Relaxed surfaces of DyTiSi (P4/nmm)

Miller indices refer to the conventional cell with roughly a = 4.0 Å, c = 7.7 Å. A slab's termination, or an adsorbate's site, needn't be the most stable one. Unless it was free, the lattice is the bulk crystal's, which may come from another functional.

A (001) slab (4 Dy, 4 Si and 4 Ti atoms, net moment 1.5 μB), relaxed in RPBE:
12
Lattice="4.0658 0 0 0 4.0658 0 0 0 28.268" pbc="T T F"
Dy 1.016 1.016 7.724
Si 3.049 3.049 8.495
Ti 3.049 1.016 10.297
Ti 1.016 3.049 10.297
Si 1.016 1.016 12.127
Dy 3.049 3.049 12.953
Dy 1.016 1.016 15.315
Si 3.049 3.049 16.141
Ti 3.049 1.016 17.971
Ti 1.016 3.049 17.971
Si 1.016 1.016 19.773
Dy 3.049 3.049 20.544

A (001) slab with N added as an adsorbate (16 Dy, 1 N, 16 Si and 16 Ti atoms, net moment 5.5 μB), relaxed in RPBE with the first 24 atoms held:
49
Lattice="8.1317 0 0 0 8.1317 0 0 0 28.268" pbc="T T F"
Dy 1.016 1.016 6.474
Dy 5.082 1.016 6.474
Dy 1.016 5.082 6.474
Dy 5.082 5.082 6.474
Si 3.049 3.049 7.245
Si 7.115 3.049 7.245
Si 3.049 7.115 7.245
Si 7.115 7.115 7.245
Ti 3.049 1.016 9.047
Ti 7.115 1.016 9.047
Ti 1.016 3.049 9.047
Ti 5.082 3.049 9.047
Ti 3.049 5.082 9.047
Ti 7.115 5.082 9.047
Ti 1.016 7.115 9.047
Ti 5.082 7.115 9.047
Si 1.016 1.016 10.877
Si 5.082 1.016 10.877
Si 1.016 5.082 10.877
Si 5.082 5.082 10.877
Dy 3.049 3.049 11.703
Dy 7.115 3.049 11.703
Dy 3.049 7.115 11.703
Dy 7.115 7.115 11.703
Dy 1.016 1.027 14.095
Dy 5.082 1.024 14.059
Dy 1.016 5.075 14.061
Dy 5.082 5.074 14.05
Si 3.061 3.063 14.91
Si 7.104 3.063 14.91
Si 3.07 7.098 14.879
Si 7.095 7.098 14.879
Ti 1.016 7.061 16.623
Ti 3.109 0.985 16.675
Ti 7.055 0.985 16.675
Ti 1.016 3.109 16.7
Ti 5.082 3.091 16.744
Ti 3.087 5.102 16.75
Ti 7.078 5.102 16.75
Ti 5.082 7.08 16.742
Si 1.016 1.016 18.23
Si 5.082 1.011 18.532
Si 1.016 5.074 18.521
Si 5.082 5.091 18.617
Dy 3.021 3.011 19.282
Dy 7.144 3.011 19.282
Dy 2.839 7.285 19.406
Dy 7.326 7.285 19.406
N 1.016 0.46 19.962

A (001) slab with N added as an adsorbate (16 Dy, 1 N, 16 Si and 16 Ti atoms, net moment 5.5 μB), relaxed in RPBE with the first 24 atoms held:
49
Lattice="8.1317 0 0 0 8.1317 0 0 0 28.268" pbc="T T F"
Dy 1.016 1.016 6.474
Dy 5.082 1.016 6.474
Dy 1.016 5.082 6.474
Dy 5.082 5.082 6.474
Si 3.049 3.049 7.245
Si 7.115 3.049 7.245
Si 3.049 7.115 7.245
Si 7.115 7.115 7.245
Ti 3.049 1.016 9.047
Ti 7.115 1.016 9.047
Ti 1.016 3.049 9.047
Ti 5.082 3.049 9.047
Ti 3.049 5.082 9.047
Ti 7.115 5.082 9.047
Ti 1.016 7.115 9.047
Ti 5.082 7.115 9.047
Si 1.016 1.016 10.877
Si 5.082 1.016 10.877
Si 1.016 5.082 10.877
Si 5.082 5.082 10.877
Dy 3.049 3.049 11.703
Dy 7.115 3.049 11.703
Dy 3.049 7.115 11.703
Dy 7.115 7.115 11.703
Dy 5.08 5.08 14.044
Dy 1.02 1.02 14.105
Dy 5.08 1.018 14.056
Dy 1.018 5.08 14.056
Si 3.069 3.069 14.902
Si 7.095 3.071 14.89
Si 3.071 7.095 14.89
Si 7.091 7.091 14.881
Ti 7.027 1.005 16.629
Ti 1.005 7.027 16.629
Ti 3.143 1.005 16.655
Ti 1.005 3.143 16.655
Ti 5.09 3.107 16.768
Ti 3.107 5.09 16.768
Ti 7.057 5.086 16.768
Ti 5.086 7.057 16.768
Si 1.02 1.02 18.108
Si 5.082 1.012 18.535
Si 1.012 5.082 18.535
Si 5.081 5.081 18.668
Dy 2.949 2.949 19.297
Dy 7.303 2.842 19.351
Dy 2.842 7.303 19.351
Dy 7.327 7.327 19.377
N 0.852 0.852 19.912
